Relaxed structures from a DFT study of interstitial H at the antiphase boundary on (110) in InP (F-43m)

They can include metastable forms and reference structures, such as a clean host or a free molecule. Learned potentials proposed many of the starting structures, and made any amorphous part.

A guest at one site (HIn96P96, charge +1), relaxed in r2SCAN:
193
Lattice="0 11.8138 0 -12.5304 0 0 0 0 33.4291" pbc="T T T"
In -10.442 3.344 0.939
P -8.34 4.773 0.987
P -4.176 4.76 0.993
P -0.013 4.773 0.987
In -10.442 9.181 1.047
In -6.245 9.161 1.048
In -2.108 9.161 1.048
P -8.334 10.628 0.951
P -0.019 10.628 0.951
P -4.176 10.664 0.994
In -6.259 3.28 1.058
In -2.093 3.28 1.058
P -10.442 1.605 2.844
In -8.262 0.247 3.035
In -0.091 0.247 3.035
In -12.518 6.266 3.049
In -8.365 6.266 3.049
In -4.176 0.329 3.07
In -4.177 6.234 3.07
P -6.26 1.816 3.17
P -2.093 1.816 3.17
P -10.442 7.737 3.172
P -6.262 7.715 3.174
P -2.091 7.715 3.174
H -10.441 2.349 4.058
P -8.304 4.814 5.159
P -4.177 4.772 5.157
P -0.049 4.814 5.159
P -12.529 10.687 5.165
P -8.354 10.687 5.165
P -4.176 10.684 5.157
In -6.246 3.278 5.288
In -2.107 3.278 5.288
In -10.441 9.216 5.276
In -6.262 9.212 5.269
In -2.09 9.212 5.269
In -10.442 3.677 5.798
In -4.176 0.179 7.35
In -8.329 0.19 7.354
In -0.024 0.19 7.354
P -10.442 1.725 7.449
P -6.257 1.731 7.375
P -2.096 1.731 7.375
In -8.321 6.132 7.38
In -4.176 6.088 7.351
In -0.031 6.132 7.38
P -10.441 7.64 7.362
P -6.246 7.655 7.372
P -2.106 7.655 7.372
P -10.441 2.714 9.429
P -6.263 2.712 9.364
P -2.088 2.712 9.364
In -4.176 4.249 9.392
In -8.349 4.25 9.407
In -0.003 4.25 9.407
P -10.442 8.614 9.356
P -6.262 8.626 9.365
P -2.09 8.626 9.365
In -12.524 10.153 9.393
In -8.359 10.153 9.393
In -4.176 10.162 9.397
In -10.441 1.118 11.5
In -6.264 1.136 11.459
In -2.087 1.136 11.459
In -10.441 7.045 11.458
In -6.26 7.048 11.458
In -2.092 7.047 11.458
P -8.35 5.585 11.569
P -4.176 5.578 11.561
P -0.002 5.585 11.569
P -8.349 11.478 11.565
P -4.176 11.487 11.566
P -0.003 11.478 11.565
P -6.264 2.632 13.54
P -2.087 2.632 13.54
P -10.441 8.539 13.541
P -6.261 8.538 13.543
P -2.09 8.538 13.543
P -10.441 2.636 13.557
In -8.35 4.105 13.646
In -4.176 4.104 13.642
In -0.001 4.105 13.646
In -8.35 10.006 13.646
In -4.176 10.013 13.646
In -0.002 10.006 13.646
In -10.441 1.151 15.649
In -6.264 1.152 15.639
In -2.087 1.152 15.639
In -10.441 7.058 15.639
In -6.262 7.058 15.64
In -2.089 7.058 15.64
P -8.352 5.587 15.713
P -4.175 5.584 15.711
P 0.001 5.587 15.713
P -8.352 11.492 15.711
P -4.175 11.495 15.713
P 0.001 11.492 15.711
P -10.441 2.633 17.726
P -6.264 2.631 17.722
P -2.086 2.631 17.722
P -10.441 8.538 17.721
P -6.263 8.538 17.722
P -2.088 8.538 17.722
In -8.352 4.104 17.803
In -4.175 4.102 17.802
In 0.001 4.104 17.803
In -8.352 10.009 17.802
In -4.175 10.011 17.803
In 0.001 10.009 17.802
In -10.44 1.143 19.796
In -6.264 1.144 19.795
In -2.087 1.144 19.795
In -10.441 7.051 19.795
In -6.263 7.051 19.795
In -2.088 7.051 19.795
P -8.352 5.581 19.892
P -4.175 5.579 19.892
P 0.001 5.581 19.892
P -12.529 11.486 19.891
P -8.352 11.486 19.891
P -4.175 11.488 19.893
P -10.441 2.618 21.865
P -6.264 2.617 21.867
P -2.087 2.617 21.867
P -10.441 8.524 21.866
P -6.263 8.524 21.867
P -2.088 8.524 21.867
In -8.352 4.08 21.981
In -4.175 4.079 21.981
In 0.001 4.08 21.981
In -8.352 9.986 21.98
In -4.175 9.988 21.982
In 0.001 9.986 21.98
In -10.441 1.284 24.036
In -6.264 1.285 24.042
In -2.087 1.285 24.042
In -10.441 7.191 24.04
In -6.263 7.192 24.04
In -2.088 7.192 24.04
P -8.351 5.659 24.063
P -4.176 5.656 24.064
P 0 5.659 24.063
P -8.352 11.564 24.063
P -4.176 11.565 24.065
P 0.001 11.564 24.063
P -8.352 10.58 26.05
P 0.001 10.58 26.05
In -10.441 3.143 26.057
In -6.265 3.141 26.069
In -2.087 3.141 26.069
P -8.352 4.677 26.052
P -4.176 4.675 26.052
P 0.001 4.677 26.052
In -10.441 9.045 26.068
In -6.262 9.047 26.068
In -2.089 9.047 26.068
P -4.176 10.583 26.054
In -8.351 0.345 28.124
In -4.176 0.349 28.13
In 0 0.345 28.124
In -8.351 6.257 28.128
In -4.176 6.254 28.128
In -0.001 6.257 28.128
P -10.441 1.807 28.23
P -6.266 1.81 28.249
P -2.086 1.81 28.249
P -6.263 7.719 28.249
P -2.089 7.719 28.249
P -10.441 7.718 28.25
P -4.176 4.748 30.22
P -8.352 4.757 30.224
P 0 4.757 30.224
P -8.351 10.662 30.221
P -4.176 10.669 30.23
P -0.001 10.662 30.221
In -10.441 3.285 30.287
In -6.266 3.281 30.317
In -2.087 3.281 30.317
In -10.441 9.192 30.317
In -6.26 9.193 30.316
In -2.092 9.193 30.316
In -8.342 0.326 32.304
In -4.176 0.325 32.323
In -0.01 0.326 32.304
In -8.347 6.241 32.306
In -4.176 6.216 32.308
In -0.005 6.241 32.306
P -10.442 1.791 32.357
P -6.262 1.805 32.404
P -2.09 1.805 32.404
P -10.442 7.704 32.396
P -6.253 7.699 32.39
P -2.099 7.699 32.39

A guest at one site (HIn96P96, charge +1), relaxed in r2SCAN:
193
Lattice="0 11.8138 0 -12.5304 0 0 0 0 33.4291" pbc="T T T"
P -0.016 10.6 0.914
In -2.088 3.286 1.033
In -10.418 3.362 0.987
P -8.32 4.796 0.979
P -4.171 4.765 0.994
P -0.007 4.77 0.993
In -2.135 9.125 1.028
P -8.355 10.66 0.985
P -4.178 10.668 0.993
In -6.254 3.287 1.055
In -10.421 9.158 1.078
In -6.262 9.181 1.064
In -0.497 11.777 3.048
In -8.266 0.278 3.077
In -4.221 0.328 3.075
In -8.334 6.249 3.075
In -4.174 6.236 3.077
In -0.004 6.238 3.078
H -11.33 1.249 3.207
P -6.258 1.836 3.176
P -2.138 1.843 3.173
P -10.146 2.036 3.195
P -10.44 7.701 3.176
P -6.253 7.726 3.175
P -2.089 7.717 3.175
P -12.527 4.777 5.162
P -8.303 4.818 5.178
P -4.158 4.772 5.159
P -0.016 10.636 5.212
P -8.356 10.675 5.172
P -4.177 10.682 5.16
In -6.245 3.308 5.296
In -2.076 3.304 5.319
In -10.425 9.183 5.269
In -6.262 9.205 5.282
In -2.127 9.163 5.311
In -10.398 3.401 5.387
In -8.346 0.189 7.358
In -4.182 0.179 7.355
In -0.004 0.211 7.374
P -10.433 1.734 7.375
P -6.261 1.728 7.367
P -2.096 1.725 7.379
In -12.525 6.092 7.36
In -8.333 6.117 7.374
In -4.186 6.081 7.358
P -10.438 7.634 7.365
P -6.252 7.647 7.374
P -2.093 7.612 7.386
P -10.439 2.707 9.368
P -6.267 2.701 9.36
P -2.088 2.709 9.366
In -12.527 4.241 9.394
In -8.35 4.244 9.39
In -4.182 4.237 9.394
P -10.435 8.613 9.355
P -6.256 8.62 9.365
P -2.083 8.615 9.362
In -12.52 10.143 9.387
In -8.348 10.149 9.389
In -4.17 10.151 9.394
In -10.439 1.127 11.458
In -6.264 1.128 11.454
In -2.086 1.13 11.457
In -10.439 7.037 11.452
In -6.263 7.038 11.454
In -2.087 7.037 11.455
P -12.529 5.574 11.561
P -8.351 5.573 11.56
P -4.175 5.573 11.559
P -12.529 11.478 11.555
P -8.352 11.477 11.56
P -4.174 11.481 11.562
P -10.44 2.628 13.537
P -6.264 2.628 13.536
P -2.086 2.629 13.538
P -10.441 8.534 13.535
P -6.263 8.534 13.538
P -2.087 8.535 13.537
In -12.528 4.099 13.639
In -8.352 4.099 13.639
In -4.175 4.099 13.638
In -12.529 10.005 13.636
In -8.352 10.004 13.64
In -4.175 10.006 13.64
In -10.441 1.148 15.634
In -6.264 1.149 15.633
In -2.087 1.149 15.634
In -10.441 7.055 15.633
In -6.264 7.055 15.635
In -2.088 7.055 15.634
P -8.353 5.583 15.708
P -4.176 5.582 15.707
P 0.001 5.583 15.708
P -8.353 11.49 15.707
P -4.176 11.49 15.708
P 0.001 11.489 15.705
P -10.442 2.629 17.718
P -6.265 2.629 17.718
P -2.088 2.629 17.718
P -10.441 8.536 17.717
P -6.265 8.536 17.718
P -2.088 8.536 17.718
In -8.353 4.101 17.797
In -4.176 4.101 17.797
In 0.001 4.101 17.798
In -8.353 10.008 17.797
In -4.177 10.008 17.797
In 0.001 10.008 17.796
In -10.442 1.144 19.791
In -6.265 1.144 19.791
In -2.088 1.143 19.791
In -10.442 7.051 19.791
In -6.265 7.051 19.791
In -2.089 7.051 19.791
P -8.354 5.579 19.889
P -4.177 5.579 19.889
P 0 5.579 19.889
P -8.354 11.486 19.889
P -4.177 11.486 19.889
P 0 11.486 19.888
P -10.442 2.617 21.865
P -6.266 2.617 21.865
P -2.089 2.617 21.864
P -10.442 8.524 21.865
P -6.266 8.524 21.865
P -2.089 8.524 21.864
In -8.354 4.081 21.978
In -4.177 4.08 21.977
In 0 4.08 21.978
In -8.354 9.988 21.978
In -4.177 9.988 21.978
In 0 9.988 21.977
In -10.443 1.286 24.038
In -6.266 1.286 24.038
In -2.089 1.286 24.038
In -10.443 7.193 24.038
In -6.266 7.193 24.038
In -2.089 7.192 24.037
P -8.354 5.659 24.063
P -4.178 5.658 24.062
P -0.001 5.659 24.063
P -8.355 11.566 24.064
P -4.178 11.566 24.063
P -0.001 11.566 24.063
In -10.443 3.143 26.066
In -6.267 3.143 26.066
In -2.089 3.144 26.064
P -8.355 4.679 26.052
P -4.178 4.679 26.052
P 0 4.679 26.053
In -10.443 9.047 26.067
In -6.266 9.049 26.066
In -2.09 9.048 26.064
P -8.355 10.583 26.052
P -4.178 10.585 26.052
P -0.001 10.583 26.051
In -8.355 0.349 28.126
In -4.178 0.354 28.124
In -0.001 0.352 28.123
In -8.355 6.258 28.128
In -4.18 6.26 28.126
In 0 6.259 28.128
P -10.442 1.814 28.249
P -6.269 1.813 28.247
P -2.088 1.815 28.246
P -2.089 7.722 28.248
P -10.443 7.724 28.254
P -6.268 7.724 28.25
P -8.355 4.763 30.228
P -4.185 4.755 30.22
P 0 4.76 30.227
P -8.354 10.671 30.231
P -4.177 10.674 30.224
P 0 10.671 30.226
In -10.442 3.288 30.313
In -6.271 3.282 30.316
In -2.092 3.293 30.308
In -10.441 9.199 30.32
In -6.263 9.2 30.315
In -2.092 9.2 30.309
In -8.35 0.331 32.318
In -4.188 0.323 32.317
In -0.016 0.356 32.294
In -12.527 6.236 32.313
In -4.191 6.22 32.31
In -8.341 6.256 32.303
P -10.443 1.804 32.403
P -6.267 1.807 32.405
P -2.104 1.808 32.392
P -10.441 7.714 32.402
P -6.256 7.723 32.397
P -2.1 7.687 32.371

A guest at one site (HIn96P96, charge +1), relaxed in r2SCAN:
193
Lattice="0 11.8138 0 -12.5304 0 0 0 0 33.4291" pbc="T T T"
P -8.343 4.774 0.98
P -4.186 4.774 0.98
P 0.001 4.768 0.956
In -10.412 9.244 1.036
In -2.118 9.244 1.036
P -8.328 10.695 0.987
P -4.201 10.695 0.987
P 0 10.68 0.994
In -10.416 3.299 1.073
In -6.265 3.283 1.065
In -2.113 3.299 1.073
In -6.265 9.184 1.069
In 0 6.598 2.683
In -8.343 0.341 3.073
In -4.186 0.34 3.073
In 0.001 0.344 3.069
In -8.334 6.216 3.066
In -4.195 6.216 3.066
P -10.437 1.813 3.165
P -6.265 1.825 3.175
P -2.092 1.813 3.165
P -6.265 7.716 3.179
P -10.381 7.774 3.174
P -2.148 7.774 3.174
H -12.529 4.911 3.99
P -8.356 4.774 5.163
P -4.173 4.774 5.162
P -8.342 10.687 5.154
P -4.187 10.687 5.154
P 0.001 10.7 5.155
In -10.345 3.192 5.322
In -2.184 3.192 5.322
In -6.264 3.307 5.278
In -6.264 9.203 5.281
In -10.441 9.253 5.298
In -2.088 9.253 5.298
P 0.001 4.549 5.381
In -8.316 0.152 7.366
In -4.212 0.152 7.366
In 0.001 0.166 7.364
P -10.416 1.667 7.402
P -6.264 1.731 7.363
P -2.111 1.667 7.402
In -8.347 6.085 7.356
In -4.181 6.085 7.356
In -12.529 6.176 7.392
P -6.264 7.628 7.365
P -10.42 7.653 7.359
P -2.108 7.653 7.359
P -10.436 2.696 9.362
P -6.264 2.699 9.358
P -2.092 2.696 9.362
In -12.529 4.224 9.362
In -8.35 4.234 9.391
In -4.178 4.234 9.391
P -10.437 8.609 9.362
P -6.264 8.581 9.369
P -2.09 8.609 9.362
In -12.529 10.139 9.4
In -8.335 10.127 9.401
In -4.192 10.127 9.401
In -10.44 1.125 11.46
In -6.263 1.124 11.454
In -2.087 1.125 11.46
P -12.529 5.558 11.537
In -10.439 7.025 11.452
In -6.263 7.016 11.463
In -2.088 7.025 11.452
P -8.354 5.558 11.563
P -4.173 5.558 11.563
P -12.529 11.475 11.563
P -8.352 11.474 11.56
P -4.175 11.474 11.56
P -10.441 2.621 13.541
P -6.263 2.62 13.538
P -2.085 2.621 13.541
P -10.441 8.527 13.533
P -6.263 8.528 13.536
P -2.086 8.527 13.533
In -12.529 4.094 13.629
In -8.352 4.09 13.644
In -4.175 4.09 13.644
In -12.529 9.999 13.641
In -8.352 10 13.639
In -4.175 10 13.639
In -10.441 1.143 15.639
In -6.263 1.143 15.636
In -2.086 1.143 15.639
In -10.44 7.052 15.634
In -6.263 7.053 15.636
In -2.087 7.052 15.634
P -12.529 5.579 15.699
P -8.351 5.579 15.709
P -4.175 5.579 15.709
P -12.529 11.483 15.709
P -8.352 11.484 15.708
P -4.174 11.484 15.708
P -10.44 2.628 17.719
P -6.264 2.627 17.718
P -2.087 2.628 17.719
P -10.44 8.533 17.718
P -6.264 8.534 17.72
P -2.087 8.533 17.718
In -12.529 4.101 17.793
In -8.352 4.1 17.8
In -4.175 4.1 17.8
In -12.529 10.005 17.801
In -8.352 10.006 17.8
In -4.175 10.006 17.8
In -10.441 1.145 19.795
In -6.264 1.145 19.794
In -2.087 1.145 19.795
In -10.44 7.051 19.794
In -6.264 7.052 19.795
In -2.087 7.051 19.794
P -12.529 5.58 19.886
P -8.352 5.58 19.891
P -4.175 5.58 19.891
P -12.529 11.487 19.891
P -8.352 11.487 19.89
P -4.175 11.487 19.89
P -10.441 2.621 21.867
P -6.264 2.621 21.866
P -2.087 2.621 21.867
P -10.441 8.528 21.866
P -6.264 8.528 21.867
P -2.087 8.528 21.866
In -12.529 4.084 21.978
In -8.352 4.084 21.982
In -4.176 4.084 21.982
In -12.529 9.992 21.982
In -8.352 9.992 21.981
In -4.176 9.992 21.981
In -10.441 1.293 24.043
In -6.264 1.293 24.042
In -2.088 1.293 24.043
In -10.441 7.2 24.041
In -6.264 7.2 24.043
In -2.088 7.2 24.041
P -8.353 5.665 24.065
P -4.176 5.665 24.065
P 0.001 5.665 24.062
P -8.353 11.572 24.065
P -4.176 11.572 24.065
P 0.001 11.573 24.067
In -10.44 3.151 26.071
In -6.265 3.151 26.07
In -2.089 3.151 26.071
P -8.353 4.688 26.056
P -4.176 4.688 26.056
P 0.001 4.686 26.051
In -10.441 9.058 26.069
In -6.265 9.057 26.071
In -2.088 9.058 26.069
P -8.352 10.593 26.055
P -4.176 10.593 26.055
P 0.001 10.594 26.057
In -8.352 0.362 28.13
In -4.177 0.362 28.13
In 0 0.362 28.133
In -8.353 6.272 28.129
In -4.176 6.272 28.129
In 0 6.273 28.118
P -10.441 1.825 28.255
P -6.265 1.827 28.254
P -2.088 1.825 28.255
P -10.442 7.735 28.254
P -6.265 7.736 28.257
P -2.088 7.735 28.254
P -8.355 4.776 30.228
P -4.175 4.776 30.228
P 0 4.764 30.21
P -8.354 10.685 30.232
P -4.176 10.685 30.232
P 0 10.685 30.236
In -10.437 3.297 30.324
In -6.265 3.306 30.318
In -2.093 3.297 30.324
In -10.441 9.212 30.32
In -6.265 9.213 30.324
In -2.088 9.212 30.32
In 0 0.346 32.324
In -8.35 0.354 32.315
In -4.179 0.354 32.315
In -8.351 6.254 32.311
In -4.179 6.254 32.311
In 0 6.258 32.269
P -10.445 1.825 32.415
P -6.265 1.827 32.4
P -2.085 1.825 32.415
P -10.441 7.729 32.406
P -6.265 7.727 32.404
P -2.089 7.729 32.406

A guest at one site (HIn96P96, charge +1), relaxed in r2SCAN:
193
Lattice="0 11.8138 0 -12.5304 0 0 0 0 33.4291" pbc="T T T"
P -12.526 4.761 0.977
P -8.351 4.766 0.986
P -4.188 4.764 0.978
In -10.42 9.23 1.039
P -12.527 10.683 0.994
P -8.331 10.688 0.98
P -4.179 10.658 0.963
In -10.433 3.288 1.059
In -6.272 3.281 1.062
In -2.1 3.31 1.054
In -6.265 9.184 1.054
In -2.082 9.202 1.053
In -4.21 0.292 3.038
In -4.161 6.249 3.03
In -12.486 6.343 2.955
In -8.333 6.254 3.045
In -12.512 0.315 3.089
In -8.347 0.326 3.068
P -2.102 1.776 3.139
P -10.393 7.769 3.143
P -10.437 1.808 3.162
P -6.264 1.814 3.174
P -6.245 7.723 3.168
P -2.082 7.73 3.163
H -0.81 4.122 5.052
P -8.326 4.813 5.149
P -12.218 4.995 5.115
P -4.176 10.679 5.149
P -4.218 4.818 5.16
P -12.526 10.664 5.16
P -8.345 10.68 5.155
In -2.581 2.946 5.322
In -10.326 3.262 5.261
In -6.298 3.306 5.27
In -10.427 9.209 5.274
In -6.263 9.204 5.271
In -2.091 9.21 5.269
In -12.48 0.148 7.347
In -8.342 0.175 7.345
In -4.228 0.123 7.369
P -2.093 1.633 7.436
P -10.43 1.724 7.356
P -6.263 1.729 7.358
In -8.35 6.097 7.359
In -4.18 6.096 7.386
In -0.001 6.131 7.405
P -10.436 7.644 7.377
P -6.265 7.636 7.365
P -2.098 7.643 7.359
P -10.444 2.699 9.349
P -6.277 2.693 9.356
P -2.109 2.696 9.376
In -8.358 4.239 9.384
In -4.2 4.231 9.401
In -0.01 4.217 9.381
P -10.431 8.616 9.37
P -6.275 8.596 9.365
P -2.084 8.608 9.358
In -12.524 10.141 9.407
In -4.188 10.115 9.419
In -8.347 10.152 9.392
In -10.444 1.128 11.453
In -6.272 1.125 11.458
In -2.095 1.119 11.474
P -0.003 5.561 11.547
In -10.443 7.029 11.454
In -6.274 7.024 11.46
In -2.09 7.028 11.454
P -8.359 5.559 11.56
P -4.18 5.566 11.565
P -8.358 11.476 11.563
P -4.184 11.473 11.567
P -0.003 11.478 11.567
P -10.446 2.623 13.536
P -6.267 2.623 13.539
P -2.091 2.626 13.545
P -10.446 8.527 13.537
P -6.271 8.528 13.538
P -2.091 8.528 13.535
In -8.357 4.092 13.644
In -4.181 4.095 13.647
In -0.001 4.097 13.637
In -8.359 10 13.642
In -4.181 9.997 13.646
In -0.003 9.999 13.645
In -10.445 1.144 15.637
In -6.268 1.144 15.638
In -2.091 1.144 15.642
In -10.445 7.052 15.638
In -6.269 7.052 15.64
In -2.091 7.052 15.638
P -8.357 5.578 15.71
P -4.18 5.58 15.712
P -0.003 5.579 15.706
P -8.357 11.485 15.709
P -4.179 11.485 15.71
P -0.003 11.484 15.71
P -10.444 2.626 17.719
P -6.267 2.626 17.72
P -2.091 2.627 17.722
P -10.444 8.533 17.72
P -6.268 8.534 17.721
P -2.09 8.533 17.72
In -8.356 4.099 17.802
In -4.179 4.099 17.803
In -0.002 4.099 17.8
In -8.356 10.006 17.802
In -4.179 10.005 17.803
In -0.002 10.005 17.804
In -10.444 1.143 19.796
In -6.267 1.143 19.797
In -2.09 1.143 19.799
In -10.443 7.05 19.797
In -6.267 7.05 19.797
In -2.09 7.05 19.796
P -8.355 5.578 19.892
P -4.178 5.578 19.892
P -0.001 5.578 19.89
P -8.355 11.485 19.892
P -4.178 11.485 19.892
P -0.001 11.485 19.893
P -10.443 2.618 21.868
P -6.266 2.618 21.868
P -2.089 2.618 21.87
P -10.443 8.525 21.868
P -6.266 8.525 21.868
P -2.089 8.525 21.868
In -8.354 4.082 21.984
In -4.178 4.082 21.984
In -0.001 4.082 21.983
In -8.354 9.989 21.984
In -4.178 9.988 21.984
In -0.001 9.989 21.985
In -10.442 1.29 24.044
In -6.265 1.29 24.044
In -2.088 1.29 24.046
In -10.442 7.196 24.044
In -6.265 7.196 24.045
In -2.088 7.196 24.044
P -8.354 5.662 24.066
P -4.177 5.662 24.067
P 0 5.662 24.066
P -8.353 11.569 24.066
P -4.177 11.569 24.066
P 0 11.569 24.068
In -10.441 3.146 26.073
In -6.265 3.147 26.073
In -2.088 3.146 26.075
P -8.353 4.682 26.056
P -4.176 4.682 26.056
P 0.001 4.682 26.055
In -10.441 9.054 26.072
In -6.265 9.053 26.072
In -2.088 9.054 26.072
P -8.353 10.589 26.055
P -4.176 10.589 26.056
P 0.001 10.589 26.057
In -12.529 0.355 28.135
In -8.352 0.356 28.131
In -4.176 0.357 28.131
In -12.529 6.265 28.129
In -8.352 6.265 28.132
In -4.174 6.266 28.131
P -10.441 1.819 28.254
P -6.264 1.821 28.255
P -2.087 1.819 28.258
P -10.441 7.729 28.254
P -6.263 7.728 28.254
P -2.086 7.729 28.255
P -12.527 4.766 30.225
P -8.353 4.768 30.228
P -4.172 4.769 30.228
P -12.528 10.677 30.237
P -8.352 10.675 30.23
P -4.174 10.674 30.229
In -10.439 3.293 30.321
In -6.262 3.3 30.319
In -2.085 3.295 30.325
In -10.44 9.202 30.322
In -6.264 9.203 30.322
In -2.085 9.203 30.323
In -12.525 0.343 32.322
In -8.344 0.345 32.311
In -4.174 0.344 32.31
In -12.527 6.246 32.306
In -8.355 6.243 32.315
In -4.175 6.249 32.31
P -10.436 1.813 32.405
P -6.259 1.819 32.401
P -2.084 1.815 32.413
P -10.44 7.722 32.406
P -6.267 7.714 32.4
P -2.084 7.718 32.405

A guest at one site (HIn96P96, charge +1), relaxed in r2SCAN:
193
Lattice="0 11.8138 0 -12.5304 0 0 0 0 33.4291" pbc="T T T"
P -12.529 4.768 0.992
P -8.352 4.767 0.989
P -4.175 4.767 0.989
P -12.529 10.667 0.974
P -8.353 10.675 0.987
P -4.175 10.675 0.987
In -10.441 3.294 1.057
In -6.264 3.293 1.059
In -2.086 3.294 1.057
In -10.436 9.198 1.059
In -6.264 9.203 1.055
In -2.091 9.198 1.059
In -12.529 0.345 3.022
In -8.349 0.343 3.053
In -4.178 0.343 3.053
In -12.529 6.255 3.057
In -8.347 6.257 3.05
In -4.18 6.257 3.05
P -10.44 1.814 3.162
P -6.263 1.816 3.162
P -2.087 1.814 3.162
P -10.44 7.725 3.165
P -6.263 7.731 3.158
P -2.087 7.725 3.165
P -12.529 4.781 5.139
P -8.335 4.794 5.137
P -4.192 4.794 5.137
P -12.529 10.649 5.095
P -8.343 10.689 5.14
P -4.184 10.689 5.14
In -10.419 3.347 5.219
In -2.108 3.347 5.219
In -6.263 3.304 5.25
In -10.411 9.21 5.257
In -6.263 9.207 5.254
In -2.116 9.21 5.257
In -12.529 0.481 6.983
In -8.331 0.177 7.323
In -4.196 0.176 7.323
P -10.379 1.785 7.341
P -2.148 1.784 7.341
In -12.529 6.086 7.325
In -8.346 6.094 7.329
In -4.181 6.094 7.329
P -10.444 7.63 7.344
P -2.083 7.63 7.344
P -6.264 1.737 7.352
P -6.264 7.639 7.351
H -12.528 11.077 8.348
P -6.264 2.703 9.348
P -6.264 8.605 9.348
P -10.444 2.712 9.356
P -2.083 2.712 9.356
In -8.346 4.248 9.371
In -4.181 4.248 9.371
In -12.529 4.256 9.374
P -10.379 8.557 9.359
P -2.148 8.558 9.359
In -8.332 10.165 9.377
In -4.196 10.165 9.377
In -12.529 9.862 9.716
In -10.411 1.132 11.443
In -6.264 1.135 11.445
In -2.117 1.132 11.443
In -6.264 7.038 11.45
In -10.42 6.995 11.481
In -2.108 6.995 11.481
P -8.335 5.548 11.562
P -4.193 5.548 11.562
P 0.001 5.561 11.56
P -8.344 11.467 11.56
P -4.184 11.467 11.56
P 0.001 11.507 11.604
P -10.44 2.617 13.535
P -6.264 2.611 13.542
P -2.088 2.617 13.535
P -10.441 8.528 13.538
P -6.264 8.525 13.538
P -2.088 8.528 13.538
In -8.348 4.085 13.649
In -4.181 4.085 13.649
In 0.001 4.087 13.643
In -8.349 9.999 13.646
In -4.179 9.999 13.646
In 0.001 9.997 13.677
In -10.437 1.144 15.641
In -6.265 1.138 15.645
In -2.092 1.144 15.641
In -10.442 7.047 15.643
In -6.265 7.048 15.641
In -2.087 7.047 15.643
P -8.353 5.575 15.711
P -4.176 5.575 15.711
P 0.001 5.573 15.708
P -8.353 11.48 15.713
P -4.176 11.48 15.713
P 0.001 11.488 15.726
P -10.441 2.624 17.722
P -6.265 2.623 17.722
P -2.088 2.624 17.722
P -10.442 8.529 17.723
P -6.265 8.529 17.722
P -2.088 8.529 17.723
In -8.353 4.097 17.807
In -4.177 4.097 17.807
In 0 4.096 17.806
In -8.353 10.001 17.808
In -4.176 10.001 17.808
In 0.001 10 17.816
In -10.441 1.141 19.801
In -6.265 1.141 19.802
In -2.089 1.141 19.801
In -10.441 7.046 19.803
In -6.265 7.047 19.802
In -2.088 7.046 19.803
P -8.353 5.575 19.895
P -4.177 5.575 19.895
P 0 5.574 19.894
P -8.353 11.482 19.894
P -4.176 11.482 19.894
P 0 11.483 19.898
P -10.441 2.615 21.871
P -6.265 2.615 21.871
P -2.088 2.615 21.871
P -10.442 8.522 21.871
P -6.265 8.523 21.871
P -2.088 8.522 21.871
In -8.353 4.079 21.99
In -4.177 4.079 21.99
In 0 4.079 21.99
In -8.353 9.986 21.99
In -4.176 9.986 21.99
In 0 9.985 21.992
In -10.441 1.288 24.05
In -6.265 1.288 24.051
In -2.088 1.289 24.05
P -8.353 5.66 24.07
P -4.176 5.66 24.07
P 0.001 5.66 24.069
In -10.441 7.195 24.051
In -6.265 7.195 24.05
In -2.088 7.195 24.051
P -8.353 11.567 24.07
P -4.176 11.567 24.07
P 0.001 11.567 24.07
In -10.441 3.146 26.078
In -6.265 3.145 26.079
In -2.088 3.146 26.078
P -8.353 4.681 26.059
P -4.176 4.681 26.059
P 0.001 4.681 26.06
In -10.441 9.052 26.079
In -6.265 9.052 26.078
In -2.088 9.052 26.079
P -8.353 10.588 26.059
P -4.176 10.588 26.059
P 0.001 10.587 26.059
In -8.353 0.355 28.139
In -4.176 0.355 28.139
In 0.001 0.355 28.137
In -8.352 6.262 28.139
In -4.176 6.262 28.139
In 0.001 6.262 28.139
P -10.441 1.819 28.258
P -6.264 1.818 28.258
P -2.087 1.819 28.258
P -10.441 7.725 28.258
P -6.264 7.726 28.258
P -2.088 7.725 28.258
P -8.352 4.766 30.234
P -4.176 4.766 30.234
P 0.001 4.767 30.235
P -8.352 10.673 30.235
P -4.176 10.673 30.235
P 0.001 10.671 30.231
In -10.441 3.295 30.326
In -6.264 3.294 30.327
In -2.087 3.295 30.326
In -10.44 9.2 30.328
In -6.264 9.2 30.327
In -2.088 9.2 30.328
In -12.529 0.341 32.313
In -8.352 0.34 32.321
In -4.175 0.34 32.321
In -12.529 6.245 32.323
In -8.352 6.244 32.321
In -4.176 6.244 32.321
P -10.441 1.813 32.406
P -6.264 1.812 32.407
P -2.087 1.813 32.406
P -10.44 7.717 32.407
P -6.264 7.718 32.407
P -2.087 7.717 32.407
